Relaxed structures: F-43m BeSe(110) on Ia-3 Gd2O3(110)

9 cells of BeSe(110) on 2 of Gd2O3(110), with [1-1-4] along [001]; the film is strained by −2.0% and −2.0% in the plane and +1.1% along its normal. The learned potential PET-MAD placed the film on the substrate, for up to three pairs of terminations. DFT then relaxed up to 6 Å on each side of the interface, with the rest of the substrate held and the rest of the film rigid, and the same atoms of each slab alone.

The interface (90 Be, 80 Gd, 120 O and 90 Se atoms), relaxed in r2SCAN+rVV10:
380
Lattice="6.1873 8.7502 0 -12.3746 8.7502 0 0 0 50.4" pbc="T T F"
O -3.78 8.121 7.038
O 5.501 8.121 7.038
O -7.148 9.618 6.999
O 2.133 9.618 6.999
O -5.309 5.198 7.117
Gd 1.771 5.185 7.07
O -8.402 13.948 7.117
Gd -1.323 13.935 7.07
O -0.416 5.6 7.229
O -3.51 14.35 7.229
O 2.098 3.131 7.343
Gd -1.784 7.336 7.269
Gd -7.927 11.725 7.265
Gd 1.354 11.725 7.265
O -0.996 11.882 7.343
Gd -4.878 16.086 7.269
O -2.712 3.303 7.404
Gd -4.987 9.948 7.421
Gd 4.294 9.948 7.421
O -5.806 12.053 7.404
Gd -4.83 6.703 8.617
Gd 4.451 6.703 8.617
O -10.045 8.646 8.597
O -0.764 8.646 8.597
O -7.197 6.516 8.739
O 2.084 6.516 8.739
O -0.491 2.303 8.89
Gd -1.507 4.33 8.854
Gd -7.763 8.736 8.919
Gd 1.518 8.736 8.919
O -3.585 11.053 8.89
Gd -4.601 13.081 8.854
O -2.595 6.398 9.026
O -5.688 15.149 9.026
Gd -10.669 10.774 9.199
Gd -1.388 10.774 9.199
O -5.512 8.861 9.264
O 3.769 8.861 9.264
O -8.318 10.929 9.265
O 0.962 10.929 9.265
O -5.173 5.671 10.639
Gd -1.333 7.495 10.621
O -8.266 14.421 10.639
Gd -4.427 16.245 10.621
O -2.601 3.291 10.662
O -5.694 12.041 10.662
Gd -1.362 1.392 10.827
O -0.475 5.331 10.75
Gd -7.538 5.739 10.836
Gd 1.743 5.739 10.836
Gd -4.455 10.142 10.827
O -3.569 14.081 10.75
O 2.074 3.515 10.898
O -1.02 12.266 10.898
O -8.447 7.917 10.984
O 0.834 7.917 10.984
O -11.51 9.545 10.999
O -2.229 9.545 10.999
Gd -4.825 3.442 11.058
Gd -7.919 12.193 11.058
O -5.331 8.743 12.347
O 3.95 8.743 12.347
Gd -1.741 4.512 12.429
O -2.355 6.801 12.442
Gd -4.835 13.262 12.429
O -5.448 15.552 12.442
O -8.542 10.623 12.572
O 0.739 10.623 12.572
Gd 1.547 2.188 12.667
Gd -4.641 6.563 12.667
Gd 4.641 6.563 12.667
Gd -1.547 10.938 12.667
O -0.739 2.502 12.761
O -3.833 11.252 12.761
O -6.926 6.324 12.892
O 2.355 6.324 12.892
Gd -7.54 8.613 12.905
Gd 1.741 8.613 12.905
O -3.95 4.383 12.986
O -7.043 13.133 12.986
Gd -1.353 0.957 14.324
Gd -4.447 9.707 14.324
O 2.238 3.554 14.395
O -0.856 5.189 14.408
O -0.856 12.304 14.395
O -3.95 13.939 14.408
O -11.365 9.626 14.49
O -2.084 9.626 14.49
Gd -1.741 7.382 14.561
O -8.792 7.807 14.633
O 0.489 7.807 14.633
Gd -7.928 11.757 14.561
Gd 1.353 11.757 14.561
Gd -4.835 16.132 14.561
O -4.104 7.485 14.715
O 5.177 7.485 14.715
O -6.676 9.857 14.727
O 2.605 9.857 14.727
Gd -7.928 5.606 14.799
Gd 1.353 5.606 14.799
O -3.833 4.3 16.137
O -6.926 13.05 16.137
O -1.01 2.14 16.231
Gd 1.353 2.325 16.218
O -4.104 10.891 16.231
Gd -1.741 11.075 16.218
O -6.676 6.7 16.361
O 2.605 6.7 16.361
Gd -1.547 4.375 16.456
Gd -7.734 8.75 16.456
Gd 1.547 8.75 16.456
Gd -4.641 13.125 16.456
O -8.792 10.8 16.55
O 0.489 10.8 16.55
Gd -4.447 6.426 16.693
O -2.084 6.61 16.681
Gd -7.54 15.176 16.693
O -5.177 15.36 16.681
O 0.739 4.45 16.775
O -2.355 13.201 16.775
Gd -4.447 3.144 18.113
Gd -7.54 11.894 18.113
O -8.792 7.643 18.184
O 0.489 7.643 18.184
O -11.364 10.015 18.197
O -2.083 10.015 18.197
O -6.676 9.694 18.279
O 2.605 9.693 18.279
Gd -1.353 1.368 18.35
Gd -7.54 5.743 18.35
Gd 1.741 5.743 18.35
O -4.104 7.875 18.422
O 5.177 7.875 18.422
Gd -4.447 10.118 18.35
O -2.238 3.562 18.503
O -5.331 5.196 18.516
O -5.331 12.312 18.503
O -8.425 13.946 18.516
Gd -11.022 7.794 18.588
Gd -1.741 7.794 18.588
O 0.867 4.362 19.923
O -2.256 13.133 19.92
Gd -7.949 8.87 20.005
Gd 1.332 8.903 19.998
O -8.518 11.164 20.019
O 0.705 11.203 20.007
O -2.352 6.244 20.157
Gd -4.63 6.537 20.234
Gd 4.643 6.585 20.235
Gd -10.835 10.922 20.23
Gd -1.537 10.925 20.241
O -5.43 15 20.186
O -6.916 6.887 20.306
O 2.358 6.898 20.319
O -0.726 1.967 20.438
Gd -1.336 4.232 20.457
O -0.881 8.753 20.534
O -3.842 10.7 20.465
Gd -4.425 13.001 20.466
O -10.153 8.739 20.564
Gd -7.513 5.357 21.899
Gd 1.777 5.37 21.903
O 2.207 9.643 21.928
O -3.994 7.89 22.013
O 5.323 7.949 21.976
O -7.045 9.56 22.029
O -8.282 14.01 22.004
O -5.184 5.256 22.054
Gd -7.896 11.817 22.08
O -2.596 3.463 22.244
Gd -1.744 7.362 22.202
Gd 1.33 11.779 22.171
O -5.639 12.157 22.246
Gd -4.859 16.099 22.239
O 2.183 3.097 22.271
O -0.473 5.446 22.301
Gd -4.832 9.951 22.317
O -1.097 11.856 22.31
Gd -1.727 1.268 22.419
O -3.575 14.169 22.397
O -0.761 8.814 23.536
O -7.078 6.707 23.567
O -9.931 8.774 23.608
O -0.32 2.426 23.738
O 2.087 6.635 23.671
Gd 4.354 6.857 23.73
Gd -4.786 6.71 23.781
Gd -1.496 4.395 23.892
Gd 1.562 8.816 23.915
O -5.936 14.846 23.882
O -2.664 6.222 23.957
Gd -7.678 8.694 23.972
Gd -4.692 13.135 23.967
Gd -10.61 10.758 24.081
O -3.713 10.928 24.077
O 3.736 8.913 24.16
Gd -1.268 10.729 24.213
O -8.215 11.049 24.226
O 0.891 11.034 24.207
O -5.335 8.878 24.397
Be -4.501 9.989 25.072
Be -7.886 11.341 25.626
Se -5.942 11.273 26.416
Se -7.535 5.596 26.626
Se -4.129 4.699 26.661
Se -2.657 9.599 26.686
Se -4.719 15.363 26.735
Se -0.72 3.752 26.809
Se 4.226 7.486 26.807
Se 0.764 8.485 26.81
Se -9.71 11.81 26.754
Be -1.315 8.056 27.161
Be 0.752 2.31 27.336
Be -2.744 3.22 27.265
Be 2.212 6.997 27.29
Be 0.086 12.923 27.25
Be -3.279 13.943 27.379
Be -6.672 14.808 27.355
Se -5.141 7.62 28.53
Se -8.502 8.593 28.515
Be -3.865 5.907 28.612
Be -7.166 6.879 28.633
Be -10.472 7.766 28.635
Be 4.526 8.729 28.647
Be -2.405 10.647 28.612
Be -5.793 11.678 28.596
Se 0.409 0.711 28.681
Be -0.376 4.909 28.71
Se -1.748 6.592 28.681
Be 1.048 9.705 28.669
Se 3.116 10.428 28.694
Se -0.32 11.411 28.707
Se 1.711 5.594 28.798
Se -3.724 12.398 28.768
Be -9.263 12.663 28.763
Se -7.191 13.357 28.808
Be -4.825 8.675 30.422
Be -8.206 9.635 30.421
Be 0.718 1.936 30.543
Be -2.749 2.921 30.545
Se -0.674 3.651 30.517
Se -4.099 4.643 30.486
Se -7.521 5.622 30.497
Se 4.159 7.564 30.518
Be -1.384 7.789 30.536
Se 0.698 8.528 30.522
Se -2.745 9.488 30.499
Se -6.152 10.448 30.459
Se -9.589 11.398 30.526
Be 0.02 12.651 30.546
Se -4.763 15.345 30.51
Be 2.081 6.838 30.583
Be -3.383 13.624 30.576
Be -6.826 14.605 30.583
Se 0.369 0.736 32.357
Be -0.323 4.852 32.357
Se 1.744 5.598 32.357
Be -3.76 5.824 32.357
Se -1.693 6.57 32.357
Be -7.197 6.796 32.357
Se -5.13 7.542 32.357
Be -10.635 7.768 32.357
Se -8.568 8.514 32.357
Be 4.49 8.741 32.357
Be 1.052 9.713 32.357
Se 3.119 10.459 32.357
Be -2.385 10.685 32.357
Se -0.318 11.431 32.357
Be -5.822 11.657 32.357
Se -3.755 12.403 32.357
Be -9.26 12.63 32.357
Se -7.193 13.376 32.357
Be 0.709 1.935 34.201
Be -2.729 2.907 34.201
Se -0.662 3.653 34.201
Se -4.099 4.625 34.201
Se -7.537 5.598 34.201
Be 2.084 6.796 34.201
Se 4.151 7.542 34.201
Be -1.354 7.768 34.201
Se 0.713 8.514 34.201
Be -4.791 8.741 34.201
Se -2.724 9.487 34.201
Be -8.229 9.713 34.201
Se -6.162 10.459 34.201
Se -9.599 11.431 34.201
Be 0.021 12.63 34.201
Be -3.416 13.602 34.201
Be -6.854 14.574 34.201
Se -4.787 15.32 34.201
Se 0.369 0.736 36.044
Be -0.323 4.852 36.044
Se 1.744 5.598 36.044
Be -3.76 5.824 36.044
Se -1.693 6.57 36.044
Be -7.197 6.796 36.044
Se -5.13 7.542 36.044
Be -10.635 7.768 36.044
Se -8.568 8.514 36.044
Be 4.49 8.741 36.044
Be 1.052 9.713 36.044
Se 3.119 10.459 36.044
Be -2.385 10.685 36.044
Se -0.318 11.431 36.044
Be -5.822 11.657 36.044
Se -3.755 12.403 36.044
Be -9.26 12.63 36.044
Se -7.193 13.376 36.044
Be 0.709 1.935 37.888
Be -2.729 2.907 37.888
Se -0.662 3.653 37.888
Se -4.099 4.625 37.888
Se -7.537 5.598 37.888
Be 2.084 6.796 37.888
Se 4.151 7.542 37.888
Be -1.354 7.768 37.888
Se 0.713 8.514 37.888
Be -4.791 8.741 37.888
Se -2.724 9.487 37.888
Be -8.229 9.713 37.888
Se -6.162 10.459 37.888
Se -9.599 11.431 37.888
Be 0.021 12.63 37.888
Be -3.416 13.602 37.888
Be -6.854 14.574 37.888
Se -4.787 15.32 37.888
Se 0.373 0.745 39.733
Be -0.32 4.858 39.703
Se 1.748 5.606 39.733
Be -3.757 5.83 39.703
Se -1.689 6.579 39.733
Be -7.195 6.803 39.703
Se -5.127 7.551 39.733
Be -10.632 7.775 39.703
Se -8.564 8.523 39.733
Be 4.492 8.747 39.703
Be 1.055 9.719 39.703
Se 3.123 10.468 39.733
Be -2.382 10.691 39.703
Se -0.314 11.44 39.733
Be -5.82 11.664 39.703
Se -3.752 12.412 39.733
Be -9.257 12.636 39.703
Se -7.189 13.384 39.733
Se -0.659 3.653 41.545
Se -4.096 4.625 41.545
Se -7.534 5.597 41.545
Se 4.154 7.542 41.545
Se 0.716 8.514 41.545
Se -2.721 9.486 41.545
Se -6.159 10.458 41.545
Se -9.596 11.431 41.545
Se -4.784 15.319 41.545
Be 0.709 1.924 41.623
Be -2.729 2.897 41.623
Be 2.083 6.786 41.623
Be -1.354 7.758 41.623
Be -4.791 8.73 41.623
Be -8.229 9.702 41.623
Be 0.021 12.619 41.623
Be -3.416 13.591 41.623
Be -6.854 14.563 41.623
Be -0.217 5.208 42.974
Be -3.655 6.18 42.974
Be -7.092 7.153 42.974
Be -10.529 8.125 42.974
Be 4.595 9.097 42.974
Be 1.158 10.069 42.974
Be -2.28 11.042 42.974
Be -5.717 12.014 42.974
Be -9.155 12.986 42.974
Se 0.401 0.831 43.538
Se 1.776 5.692 43.538
Se -1.662 6.664 43.538
Se -5.099 7.637 43.538
Se -8.537 8.609 43.538
Se 3.151 10.553 43.538
Se -0.287 11.526 43.538
Se -3.724 12.498 43.538
Se -7.162 13.47 43.538

The strained slab of F-43m BeSe(110) alone (90 Be and 90 Se atoms), relaxed in r2SCAN+rVV10:
180
Lattice="6.1873 8.7502 0 -12.3746 8.7502 0 0 0 30.24" pbc="T T F"
Se -0.637 3.739 6.694
Se -4.074 4.711 6.694
Se -7.511 5.684 6.694
Se 4.176 7.628 6.694
Se 0.738 8.6 6.694
Se -2.699 9.572 6.694
Se -6.137 10.545 6.694
Se -9.574 11.517 6.694
Se -4.761 15.406 6.694
Be 0.805 2.272 7.253
Be -2.633 3.244 7.253
Be 2.18 7.133 7.253
Be -1.258 8.105 7.253
Be -4.695 9.078 7.253
Be -8.133 10.05 7.253
Be 0.117 12.967 7.253
Be -3.32 13.939 7.253
Be -6.758 14.911 7.253
Be -0.326 4.839 8.608
Be -3.763 5.811 8.608
Be -7.2 6.784 8.608
Be -10.638 7.756 8.608
Be 4.487 8.728 8.608
Be 1.05 9.7 8.608
Be -2.388 10.672 8.608
Be -5.825 11.645 8.608
Be -9.263 12.617 8.608
Se 0.369 0.732 8.693
Se 1.744 5.593 8.693
Se -1.693 6.566 8.693
Se -5.131 7.538 8.693
Se -8.568 8.51 8.693
Se 3.119 10.454 8.693
Se -0.318 11.427 8.693
Se -3.756 12.399 8.693
Se -7.193 13.371 8.693
Be 0.71 1.937 10.537
Be -2.727 2.91 10.537
Se -0.658 3.662 10.504
Se -4.096 4.634 10.504
Se -7.533 5.606 10.504
Be 2.085 6.799 10.537
Se 4.154 7.551 10.504
Be -1.352 7.771 10.537
Se 0.717 8.523 10.504
Be -4.79 8.743 10.537
Se -2.721 9.495 10.504
Be -8.227 9.715 10.537
Se -6.158 10.467 10.504
Se -9.596 11.44 10.504
Be 0.023 12.632 10.537
Be -3.415 13.604 10.537
Be -6.852 14.577 10.537
Se -4.783 15.329 10.504
Se 0.369 0.733 12.355
Be -0.323 4.848 12.355
Se 1.744 5.594 12.355
Be -3.76 5.82 12.355
Se -1.693 6.566 12.355
Be -7.197 6.792 12.355
Se -5.131 7.538 12.355
Be -10.635 7.765 12.355
Se -8.568 8.511 12.355
Be 4.49 8.737 12.355
Be 1.052 9.709 12.355
Se 3.119 10.455 12.355
Be -2.385 10.681 12.355
Se -0.318 11.427 12.355
Be -5.822 11.654 12.355
Se -3.756 12.399 12.355
Be -9.26 12.626 12.355
Se -7.193 13.372 12.355
Be 0.709 1.931 14.199
Be -2.729 2.903 14.199
Se -0.662 3.649 14.199
Se -4.099 4.622 14.199
Se -7.537 5.594 14.199
Be 2.084 6.792 14.199
Se 4.151 7.538 14.199
Be -1.354 7.765 14.199
Se 0.713 8.511 14.199
Be -4.791 8.737 14.199
Se -2.724 9.483 14.199
Be -8.229 9.709 14.199
Se -6.162 10.455 14.199
Se -9.599 11.427 14.199
Be 0.021 12.626 14.199
Be -3.416 13.598 14.199
Be -6.854 14.57 14.199
Se -4.787 15.316 14.199
Se 0.369 0.733 16.042
Be -0.323 4.848 16.043
Se 1.744 5.594 16.042
Be -3.76 5.82 16.043
Se -1.693 6.566 16.042
Be -7.197 6.792 16.043
Se -5.131 7.538 16.042
Be -10.635 7.765 16.043
Se -8.568 8.511 16.042
Be 4.49 8.737 16.043
Be 1.052 9.709 16.043
Se 3.119 10.455 16.042
Be -2.385 10.681 16.043
Se -0.318 11.427 16.042
Be -5.822 11.654 16.043
Se -3.756 12.399 16.042
Be -9.26 12.626 16.043
Se -7.193 13.372 16.042
Be 0.709 1.931 17.886
Be -2.729 2.903 17.886
Se -0.662 3.649 17.886
Se -4.099 4.622 17.886
Se -7.537 5.594 17.886
Be 2.084 6.792 17.886
Se 4.151 7.538 17.886
Be -1.354 7.765 17.886
Se 0.713 8.511 17.886
Be -4.791 8.737 17.886
Se -2.724 9.483 17.886
Be -8.229 9.709 17.886
Se -6.162 10.455 17.886
Se -9.599 11.427 17.886
Be 0.021 12.626 17.886
Be -3.416 13.598 17.886
Be -6.854 14.57 17.886
Se -4.787 15.316 17.886
Se 0.373 0.741 19.731
Be -0.32 4.854 19.701
Se 1.748 5.603 19.731
Be -3.757 5.826 19.701
Se -1.689 6.575 19.731
Be -7.195 6.799 19.701
Se -5.127 7.547 19.731
Be -10.632 7.771 19.701
Se -8.564 8.519 19.731
Be 4.492 8.743 19.701
Be 1.055 9.716 19.701
Se 3.123 10.464 19.731
Be -2.382 10.688 19.701
Se -0.314 11.436 19.731
Be -5.82 11.66 19.701
Se -3.752 12.408 19.731
Be -9.257 12.632 19.701
Se -7.189 13.381 19.731
Se -0.659 3.649 21.543
Se -4.096 4.621 21.543
Se -7.534 5.593 21.543
Se 4.154 7.538 21.543
Se 0.716 8.51 21.543
Se -2.721 9.482 21.543
Se -6.159 10.454 21.543
Se -9.596 11.427 21.543
Se -4.784 15.316 21.543
Be 0.708 1.921 21.622
Be -2.729 2.893 21.622
Be 2.083 6.782 21.622
Be -1.354 7.754 21.622
Be -4.791 8.726 21.622
Be -8.229 9.698 21.622
Be 0.021 12.615 21.622
Be -3.417 13.587 21.622
Be -6.854 14.56 21.622
Be -0.217 5.204 22.972
Be -3.655 6.177 22.972
Be -7.092 7.149 22.972
Be -10.53 8.121 22.972
Be 4.595 9.093 22.972
Be 1.158 10.066 22.972
Be -2.28 11.038 22.972
Be -5.717 12.01 22.972
Be -9.155 12.982 22.972
Se 0.401 0.827 23.537
Se 1.776 5.688 23.537
Se -1.662 6.661 23.537
Se -5.099 7.633 23.537
Se -8.537 8.605 23.537
Se 3.151 10.549 23.537
Se -0.287 11.522 23.537
Se -3.724 12.494 23.537
Se -7.162 13.466 23.537

The interface (90 Be, 80 Gd, 120 O and 90 Se atoms), relaxed in r2SCAN+rVV10:
380
Lattice="6.1873 8.7502 0 -12.3746 8.7502 0 0 0 50.4" pbc="T T F"
O 0.876 4.303 7.03
O -2.218 13.053 7.03
O -8.52 11.083 7.096
O 0.761 11.083 7.096
Gd -8.03 8.959 7.229
Gd 1.25 8.959 7.229
O -2.565 5.975 7.261
O -6.801 7.079 7.309
O 2.48 7.079 7.309
O -5.659 14.725 7.261
Gd 1.564 2.264 7.404
Gd -4.621 6.597 7.419
Gd 4.66 6.597 7.419
Gd -1.53 11.014 7.404
O -0.645 2.017 7.601
Gd -1.237 4.229 7.565
O -10.089 8.773 7.63
O -0.808 8.773 7.63
O -3.738 10.767 7.601
Gd -4.33 12.979 7.565
Gd -7.53 5.41 8.723
Gd 1.751 5.41 8.723
O -3.969 7.934 8.937
O 5.312 7.934 8.937
O -5.194 5.288 9
Gd -1.749 7.345 9.013
O -7.052 9.601 9.012
O 2.229 9.601 9.012
O -8.288 14.038 9
Gd -4.843 16.096 9.013
Gd -7.906 11.785 9.104
Gd 1.375 11.785 9.104
O -2.598 3.417 9.235
O -0.466 5.474 9.248
O -5.691 12.168 9.235
O -3.559 14.224 9.248
Gd -1.718 1.28 9.335
O 2.132 3.162 9.304
Gd -4.812 10.03 9.335
O -0.961 11.912 9.304
O -10.02 8.64 10.648
O -0.739 8.64 10.648
O -7.184 6.539 10.728
O 2.097 6.539 10.728
Gd -4.848 6.729 10.773
Gd 4.433 6.729 10.773
O -0.471 2.337 10.905
O -3.565 11.087 10.905
Gd -1.538 4.38 10.987
O -2.618 6.421 11.047
Gd -7.742 8.751 10.998
Gd 1.539 8.751 10.998
Gd -4.632 13.13 10.987
O -5.712 15.171 11.047
Gd -10.624 10.786 11.213
Gd -1.343 10.786 11.213
O -8.28 10.966 11.222
O 1.001 10.966 11.222
O -5.444 8.827 11.305
O 3.837 8.827 11.305
Gd -10.634 7.519 12.587
Gd -1.353 7.519 12.587
O -2.605 3.268 12.658
O -5.177 5.64 12.671
O -5.699 12.018 12.658
O -8.271 14.39 12.671
Gd -1.353 1.368 12.824
O -0.489 5.318 12.753
Gd -7.54 5.743 12.824
Gd 1.741 5.743 12.824
Gd -4.447 10.118 12.824
O -3.582 14.069 12.753
O 2.083 3.5 12.896
O -1.01 12.25 12.896
O -8.425 7.937 12.978
O 0.856 7.937 12.978
O -11.519 9.571 12.99
O -2.238 9.571 12.99
Gd -4.835 3.418 13.062
Gd -7.928 12.169 13.062
O -5.331 8.743 14.399
O 3.95 8.743 14.399
Gd -1.741 4.512 14.481
O -2.355 6.801 14.494
Gd -4.835 13.262 14.481
O -5.448 15.552 14.494
O -8.542 10.623 14.624
O 0.739 10.623 14.624
Gd 1.547 2.188 14.719
Gd -4.641 6.563 14.719
Gd 4.641 6.563 14.719
Gd -1.547 10.938 14.719
O -0.739 2.502 14.813
O -3.833 11.252 14.813
O -6.926 6.324 14.944
O 2.355 6.324 14.944
O -3.95 4.383 15.038
Gd -7.54 8.613 14.956
Gd 1.741 8.613 14.956
O -7.043 13.133 15.038
Gd -1.353 0.957 16.376
O 2.238 3.554 16.447
Gd -4.447 9.707 16.376
O -0.856 12.304 16.447
O -0.856 5.189 16.46
O -11.365 9.626 16.541
O -2.084 9.626 16.541
O -3.95 13.939 16.46
Gd -1.741 7.382 16.613
Gd -7.928 11.757 16.613
Gd 1.353 11.757 16.613
Gd -4.835 16.132 16.613
O -8.792 7.807 16.685
O 0.489 7.807 16.685
O -4.104 7.485 16.766
O 5.177 7.485 16.766
O -6.676 9.857 16.779
O 2.605 9.857 16.779
Gd -7.928 5.606 16.851
Gd 1.353 5.606 16.851
O -3.833 4.3 18.188
O -6.926 13.05 18.188
O -1.01 2.14 18.283
Gd 1.353 2.325 18.27
O -4.104 10.891 18.283
Gd -1.741 11.075 18.27
O -6.676 6.7 18.413
O 2.605 6.7 18.413
Gd -1.547 4.375 18.508
Gd -7.734 8.75 18.508
Gd 1.547 8.75 18.508
Gd -4.641 13.125 18.508
O -8.792 10.8 18.602
O 0.489 10.8 18.602
Gd -4.447 6.426 18.745
O -2.084 6.61 18.733
Gd -7.54 15.176 18.745
O -5.177 15.36 18.733
O 0.739 4.45 18.827
O -2.355 13.201 18.827
Gd -4.442 3.162 20.174
O -8.793 7.633 20.216
O 0.469 7.651 20.227
Gd -7.528 11.911 20.162
O -6.647 9.697 20.299
O 2.602 9.714 20.316
O -11.382 10.03 20.255
O -2.046 10.02 20.288
Gd -1.354 1.397 20.426
Gd -7.528 5.74 20.386
Gd 1.758 5.751 20.385
O -4.072 7.882 20.434
O 5.197 7.908 20.43
Gd -4.436 10.123 20.405
O -5.339 5.206 20.527
O -8.419 13.964 20.522
O -2.215 3.593 20.616
Gd -11.027 7.823 20.588
Gd -1.752 7.781 20.639
O -5.301 12.343 20.565
O 0.89 4.344 21.973
Gd -7.9 8.892 22.028
Gd 1.369 8.879 22.044
O -8.548 11.116 21.999
O 0.703 11.2 22.102
O -2.163 13.147 22.107
O -2.34 6.221 22.245
O -5.388 15.068 22.225
Gd -4.644 6.595 22.314
Gd 4.619 6.591 22.316
O 2.356 6.897 22.347
Gd -10.799 10.936 22.34
Gd -1.558 10.916 22.334
O -6.923 6.877 22.354
O -3.797 10.752 22.494
Gd -4.465 13.006 22.546
O -0.768 1.951 22.629
O -10.125 8.755 22.621
Gd -1.27 4.243 22.658
O -0.843 8.752 22.73
O -3.837 8.095 23.724
O -8.3 13.799 23.67
O -5.216 5.064 23.843
O 2.445 9.743 23.772
Gd 1.834 5.229 23.867
Gd -7.43 5.373 23.884
O -6.928 9.547 23.893
O 5.393 7.942 24.028
O -5.705 12.084 23.981
Gd -4.887 16.222 24.043
O -0.347 5.657 24.137
Gd -1.782 7.337 24.096
Gd -7.915 11.716 24.081
Gd 1.42 11.72 24.171
O -10.178 11.842 24.236
Gd -4.907 9.989 24.294
Gd 4.442 9.838 24.417
O -1.094 11.82 24.502
O -3.544 14.489 24.616
O -2.416 3.341 24.694
Be -1.701 3.661 25.967
Be -1.139 11.996 25.987
Be -3.362 14.744 26.091
Se 0.158 2.364 26.613
Se 2.425 8.083 26.743
Se -9.993 8.215 26.714
Se -1.785 5.617 26.819
Se -7.918 13.97 26.788
Se -1.499 13.999 26.829
Se -3.918 8.271 26.885
Se 0.518 10.999 26.909
Se -5.972 11.061 26.95
Be -11.917 9.074 27.244
Be 2.64 6.088 27.434
Be -3.732 6.204 27.364
Be 0.601 8.946 27.384
Be -5.792 9.045 27.504
Be -7.799 11.988 27.502
Be 1.106 2.987 28.637
Se -4.833 13.983 28.624
Se -2.79 2.335 28.686
Se 5.407 8.115 28.734
Be -9.118 8.794 28.719
Be 3.344 8.922 28.736
Se -2.799 11.112 28.663
Be -6.89 14.633 28.719
Se -4.902 5.2 28.831
Se 1.227 5.186 28.755
Be -6.981 5.864 28.803
Be -0.829 5.985 28.769
Se -0.792 8.176 28.814
Be -2.886 8.985 28.786
Se -9.162 11.008 28.786
Be 1.364 11.734 28.834
Be -4.839 11.823 28.802
Se -7.056 8.067 28.858
Be -3.943 14.64 30.529
Se 0.216 2.294 30.573
Be -1.877 2.98 30.558
Se -1.817 5.206 30.598
Be 2.288 5.918 30.621
Se -10.099 8.108 30.588
Se -3.888 8.143 30.601
Se 2.314 8.122 30.575
Be -12.162 8.847 30.609
Se -5.964 11.056 30.598
Se 0.23 11.059 30.615
Be -1.879 11.736 30.55
Be -8.049 11.762 30.626
Se -1.846 13.94 30.613
Se -8.002 13.963 30.574
Be -3.879 5.947 30.651
Be -5.969 8.865 30.653
Be 0.247 8.877 30.652
Se -2.866 2.29 32.44
Be 1.244 3.01 32.44
Se -4.929 5.207 32.44
Se 1.258 5.207 32.44
Be -7.006 5.926 32.44
Be -0.818 5.926 32.44
Se -6.991 8.124 32.44
Se -0.804 8.124 32.44
Se 5.383 8.124 32.44
Be -9.068 8.843 32.44
Be -2.881 8.843 32.44
Be 3.307 8.843 32.44
Se -9.054 11.04 32.44
Se -2.866 11.04 32.44
Be -4.943 11.76 32.44
Be 1.244 11.76 32.44
Se -4.929 13.957 32.44
Be -7.006 14.677 32.44
Se 0.227 2.29 34.283
Be -1.849 3.01 34.283
Se -1.835 5.207 34.283
Be -3.912 5.926 34.283
Be 2.275 5.926 34.283
Se -10.085 8.124 34.283
Se -3.898 8.124 34.283
Se 2.29 8.124 34.283
Be -12.162 8.843 34.283
Be -5.974 8.843 34.283
Be 0.213 8.843 34.283
Se -5.96 11.04 34.283
Se 0.227 11.04 34.283
Be -8.037 11.76 34.283
Be -1.849 11.76 34.283
Se -8.022 13.957 34.283
Se -1.835 13.957 34.283
Be -3.912 14.677 34.283
Se -2.866 2.29 36.127
Be 1.244 3.01 36.127
Se -4.929 5.207 36.127
Se 1.258 5.207 36.127
Be -7.006 5.926 36.127
Be -0.818 5.926 36.127
Se -6.991 8.124 36.127
Se -0.804 8.124 36.127
Se 5.383 8.124 36.127
Be -9.068 8.843 36.127
Be -2.881 8.843 36.127
Be 3.307 8.843 36.127
Se -9.054 11.04 36.127
Se -2.866 11.04 36.127
Be -4.943 11.76 36.127
Be 1.244 11.76 36.127
Se -4.929 13.957 36.127
Be -7.006 14.677 36.127
Se 0.227 2.29 37.971
Be -1.849 3.01 37.971
Se -1.835 5.207 37.971
Be -3.912 5.926 37.971
Be 2.275 5.926 37.971
Se -10.085 8.124 37.971
Se -3.898 8.124 37.971
Se 2.29 8.124 37.971
Be -12.162 8.843 37.971
Be -5.974 8.843 37.971
Be 0.213 8.843 37.971
Se -5.96 11.04 37.971
Se 0.227 11.04 37.971
Be -8.037 11.76 37.971
Be -1.849 11.76 37.971
Se -8.022 13.957 37.971
Se -1.835 13.957 37.971
Be -3.912 14.677 37.971
Se -2.859 2.297 39.816
Be 1.249 3.014 39.786
Se -4.922 5.214 39.816
Se 1.266 5.214 39.816
Be -7 5.931 39.786
Be -0.813 5.931 39.786
Se -6.984 8.13 39.816
Se -0.797 8.13 39.816
Se 5.391 8.13 39.816
Be -9.063 8.848 39.786
Be -2.876 8.848 39.786
Be 3.312 8.848 39.786
Se -9.047 11.047 39.816
Se -2.859 11.047 39.816
Be -4.938 11.764 39.786
Be 1.249 11.764 39.786
Se -4.922 13.964 39.816
Be -7 14.681 39.786
Se 0.226 2.293 41.627
Se -1.837 5.21 41.627
Se -10.086 8.126 41.627
Se -3.899 8.126 41.627
Se 2.288 8.126 41.627
Se -5.962 11.043 41.627
Se 0.226 11.043 41.627
Se -8.024 13.96 41.627
Se -1.837 13.96 41.627
Be -1.859 3.006 41.706
Be -3.922 5.923 41.706
Be 2.266 5.923 41.706
Be -12.172 8.839 41.706
Be -5.984 8.839 41.706
Be 0.203 8.839 41.706
Be -8.047 11.756 41.706
Be -1.859 11.756 41.706
Be -3.922 14.673 41.706
Be 1.545 3.228 43.057
Be -6.705 6.144 43.057
Be -0.517 6.144 43.057
Be -8.767 9.061 43.057
Be -2.58 9.061 43.057
Be 3.608 9.061 43.057
Be -4.642 11.978 43.057
Be 1.545 11.978 43.057
Be -6.705 14.895 43.057
Se -2.788 2.351 43.621
Se -4.85 5.268 43.621
Se 1.337 5.268 43.621
Se -6.912 8.185 43.621
Se -0.725 8.185 43.621
Se 5.462 8.185 43.621
Se -8.975 11.101 43.621
Se -2.788 11.101 43.621
Se -4.85 14.018 43.621
